Relaxed structures: I4/mmm Dy2O2Te(101) on P63/mmc WSe2(0001)

3 cells of Dy2O2Te(101) on 8 of WSe2(0001), with [13-1] along [5-4-10]; the film is strained by +1.8% and −2.3% in the plane and +0.1% along its normal. The learned potential PET-MAD placed the film on the substrate, for up to three pairs of terminations. DFT then relaxed up to 6 Å on each side of the interface, with the rest of the substrate held and the rest of the film rigid, and the same atoms of each slab alone.

The interface (36 Dy, 36 O, 64 Se, 18 Te and 32 W atoms), relaxed in r2SCAN+rVV10:
186
Lattice="-1.6497 8.5719 0 -8.2483 -2.8573 0 0 0 60.48" pbc="T T F"
Se -6.592 -1.912 6.845
Se -8.242 0.946 6.845
Se -4.942 0.946 6.845
Se -1.643 0.946 6.845
Se -6.592 3.803 6.845
Se -3.293 3.803 6.845
Se -4.942 6.66 6.845
Se -1.643 6.66 6.845
W -8.245 -0.959 8.508
W -4.945 -0.959 8.508
W -6.595 1.898 8.508
W -3.296 1.898 8.508
W -8.245 4.755 8.508
W -4.945 4.755 8.508
W -1.646 4.755 8.508
W -3.296 7.613 8.508
Se -6.595 -1.912 10.169
Se -8.245 0.945 10.169
Se -4.945 0.945 10.169
Se -1.646 0.945 10.169
Se -6.595 3.802 10.169
Se -3.296 3.803 10.169
Se -4.945 6.66 10.169
Se -1.646 6.66 10.169
Se -8.248 -0.952 13.485
Se -4.949 -0.952 13.485
Se -6.599 1.905 13.485
Se -3.299 1.905 13.485
Se -8.248 4.762 13.485
Se -4.949 4.762 13.485
Se -1.65 4.762 13.485
Se -3.299 7.619 13.485
W -6.599 -1.905 15.151
W -8.248 0.952 15.151
W -4.949 0.952 15.151
W -1.65 0.952 15.151
W -6.599 3.81 15.151
W -3.299 3.81 15.151
W -4.949 6.667 15.151
W -1.65 6.667 15.151
Se -8.248 -0.952 16.817
Se -4.949 -0.952 16.817
Se -6.599 1.905 16.817
Se -3.299 1.905 16.817
Se -8.248 4.762 16.817
Se -4.949 4.762 16.817
Se -1.65 4.762 16.817
Se -3.299 7.619 16.817
Se -6.599 -1.905 20.027
Se -8.248 0.952 20.027
Se -4.949 0.952 20.027
Se -1.65 0.952 20.027
Se -6.599 3.81 20.027
Se -3.299 3.81 20.027
Se -4.949 6.667 20.027
Se -1.65 6.667 20.027
W -8.248 -0.952 21.693
W -4.949 -0.952 21.693
W -6.599 1.905 21.693
W -3.299 1.905 21.693
W -8.248 4.762 21.693
W -4.949 4.762 21.693
W -1.65 4.762 21.693
W -3.299 7.619 21.693
Se -6.599 -1.905 23.359
Se -8.248 0.952 23.359
Se -4.949 0.952 23.359
Se -1.65 0.952 23.359
Se -6.599 3.81 23.359
Se -3.299 3.81 23.359
Se -4.949 6.667 23.359
Se -1.65 6.667 23.359
Se -8.306 -1.009 26.638
Se -6.65 1.866 26.642
Se -3.353 1.86 26.638
Se -8.301 4.713 26.637
Se -5.006 -1.004 26.657
Se -5 4.714 26.653
Se -1.712 4.713 26.651
Se -3.353 7.573 26.666
W -6.668 -1.966 28.316
W -8.302 0.894 28.297
W -4.994 0.915 28.308
W -1.716 0.925 28.322
W -3.362 3.747 28.324
W -6.661 3.778 28.319
W -5.008 6.61 28.324
W -1.682 6.621 28.318
Se -8.304 -0.996 29.984
Se -5.02 -1 29.969
Se -6.66 1.86 29.957
Se -3.359 1.858 30.006
Se -8.302 4.713 30.005
Se -5 4.708 30.004
Se -1.7 4.706 29.97
Se -3.342 7.575 29.968
Dy -5.516 0.009 32.946
Dy -8.822 1.913 32.946
Dy -3.873 6.67 32.922
O -3.367 -0.072 33.017
O -1.717 6.592 33.02
O -6.669 1.829 33.068
Te -8.346 -1.079 33.992
Te -3.399 3.673 33.965
Te -6.705 5.585 33.97
O -3.539 7.25 34.942
O -5.178 0.585 34.964
O -8.491 2.496 34.964
Dy -2.993 0.565 35.148
Dy -9.6 4.378 35.148
Dy -6.297 2.472 35.168
Dy -5.996 -0.823 36.485
Dy -1.052 3.941 36.485
Dy -4.349 5.846 36.482
O -3.788 -0.812 36.789
O -7.094 1.09 36.792
O -2.147 5.858 36.789
Te -0.66 0.804 37.73
Te -3.955 2.715 37.715
Te -7.256 4.62 37.713
O -5.761 -0.411 38.643
O -9.06 1.494 38.643
O -4.111 6.256 38.643
Dy -3.574 -0.434 38.983
Dy -6.873 1.471 38.983
Dy -1.925 6.233 38.983
Dy -6.58 -1.831 40.174
Dy -1.631 2.931 40.174
Dy -4.93 4.836 40.174
O -7.693 0.051 40.514
O -2.744 4.813 40.514
O -6.044 6.718 40.514
Te -1.247 -0.226 41.441
Te -4.547 1.679 41.441
Te -7.846 3.584 41.441
O -6.357 -1.444 42.364
O -1.408 3.318 42.364
O -4.708 5.223 42.364
Dy -7.47 0.438 42.705
Dy -2.521 5.2 42.705
Dy -5.82 7.105 42.705
Dy -2.227 1.898 43.896
Dy -5.527 3.803 43.896
Dy -8.826 5.708 43.896
O -8.29 -0.982 44.236
O -3.341 3.78 44.236
O -6.64 5.685 44.236
Te -5.143 0.646 45.163
Te -8.442 2.551 45.163
Te -3.493 7.313 45.163
O -2.005 2.286 46.086
O -5.304 4.191 46.086
O -8.603 6.095 46.086
Dy -8.066 -0.595 46.427
Dy -3.117 4.168 46.427
Dy -6.416 6.072 46.427
Dy -2.824 0.866 47.617
Dy -6.123 2.77 47.617
Dy -9.422 4.675 47.617
O -0.638 0.842 47.958
O -3.937 2.747 47.958
O -7.236 4.652 47.958
Te -5.739 -0.387 48.884
Te -9.038 1.518 48.884
Te -4.09 6.28 48.884
O -2.604 1.247 49.813
O -5.903 3.152 49.813
O -9.202 5.057 49.813
Dy -0.391 1.27 50.102
Dy -3.69 3.175 50.102
Dy -6.99 5.08 50.102
Dy -3.407 -0.143 51.425
Dy -6.706 1.762 51.425
Dy -1.758 6.524 51.425
O -1.216 -0.161 51.638
O -4.516 1.744 51.638
O -7.815 3.649 51.638
Te -6.283 -1.314 52.604
Te -1.335 3.449 52.604
Te -4.634 5.353 52.604
Dy -0.854 0.469 53.609
O -3.005 0.553 53.63
Dy -4.154 2.373 53.609
O -6.305 2.457 53.63
Dy -7.453 4.278 53.609
O -9.604 4.362 53.63

The strained slab of I4/mmm Dy2O2Te(101) alone (36 Dy, 36 O and 18 Te atoms), relaxed in r2SCAN+rVV10:
90
Lattice="-1.6497 8.5719 0 -8.2483 -2.8573 0 0 0 34.56" pbc="T T F"
Dy -5.558 -0.059 6.984
O -3.401 -0.133 6.973
Dy -8.857 1.846 6.984
O -6.7 1.772 6.972
O -1.751 6.534 6.972
Dy -3.908 6.608 6.984
Te -8.365 -1.113 7.962
Te -3.416 3.65 7.963
Te -6.715 5.554 7.962
O -5.192 0.574 8.941
O -8.492 2.479 8.941
O -3.543 7.241 8.941
Dy -3 0.561 9.129
Dy -6.3 2.466 9.129
Dy -9.599 4.371 9.129
Dy -6.011 -0.844 10.477
Dy -1.062 3.918 10.477
Dy -4.362 5.823 10.477
O -3.799 -0.822 10.765
O -7.098 1.082 10.765
O -2.15 5.845 10.765
Te -0.666 0.8 11.682
Te -3.965 2.705 11.683
Te -7.264 4.61 11.682
O -5.764 -0.416 12.623
O -9.064 1.489 12.623
O -4.115 6.251 12.623
Dy -3.577 -0.439 12.964
Dy -6.877 1.466 12.964
Dy -1.928 6.228 12.964
Dy -6.583 -1.837 14.155
Dy -1.634 2.926 14.155
Dy -4.934 4.83 14.155
O -7.697 0.045 14.495
O -2.748 4.807 14.495
O -6.047 6.712 14.495
Te -1.25 -0.232 15.422
Te -4.55 1.673 15.422
Te -7.849 3.578 15.422
O -6.361 -1.449 16.345
O -1.412 3.313 16.345
O -4.711 5.218 16.345
Dy -7.473 0.433 16.686
Dy -2.524 5.195 16.686
Dy -5.823 7.1 16.686
Dy -2.231 1.893 17.876
Dy -5.53 3.798 17.876
Dy -8.829 5.703 17.876
O -8.293 -0.987 18.217
O -3.344 3.775 18.217
O -6.643 5.68 18.217
Te -5.146 0.64 19.143
Te -8.445 2.545 19.143
Te -3.496 7.308 19.143
O -2.008 2.28 20.067
O -5.307 4.185 20.067
O -8.607 6.09 20.067
Dy -8.069 -0.6 20.407
Dy -3.12 4.162 20.407
Dy -6.42 6.067 20.407
Dy -2.827 0.86 21.598
Dy -6.126 2.765 21.598
Dy -9.425 4.67 21.598
O -0.641 0.837 21.938
O -3.94 2.742 21.938
O -7.239 4.647 21.938
Te -5.742 -0.392 22.865
Te -9.042 1.512 22.865
Te -4.093 6.275 22.865
O -2.607 1.241 23.794
O -5.906 3.146 23.794
O -9.205 5.051 23.794
Dy -0.394 1.264 24.083
Dy -3.694 3.169 24.083
Dy -6.993 5.074 24.083
Dy -3.41 -0.149 25.406
Dy -6.71 1.756 25.406
Dy -1.761 6.518 25.406
O -1.22 -0.166 25.618
O -4.519 1.739 25.618
O -7.818 3.644 25.618
Te -6.287 -1.319 26.585
Te -1.338 3.443 26.585
Te -4.637 5.348 26.585
O -3.009 0.547 27.61
Dy -0.858 0.463 27.59
Dy -4.157 2.368 27.59
O -6.308 2.452 27.61
Dy -7.456 4.273 27.59
O -9.607 4.357 27.61
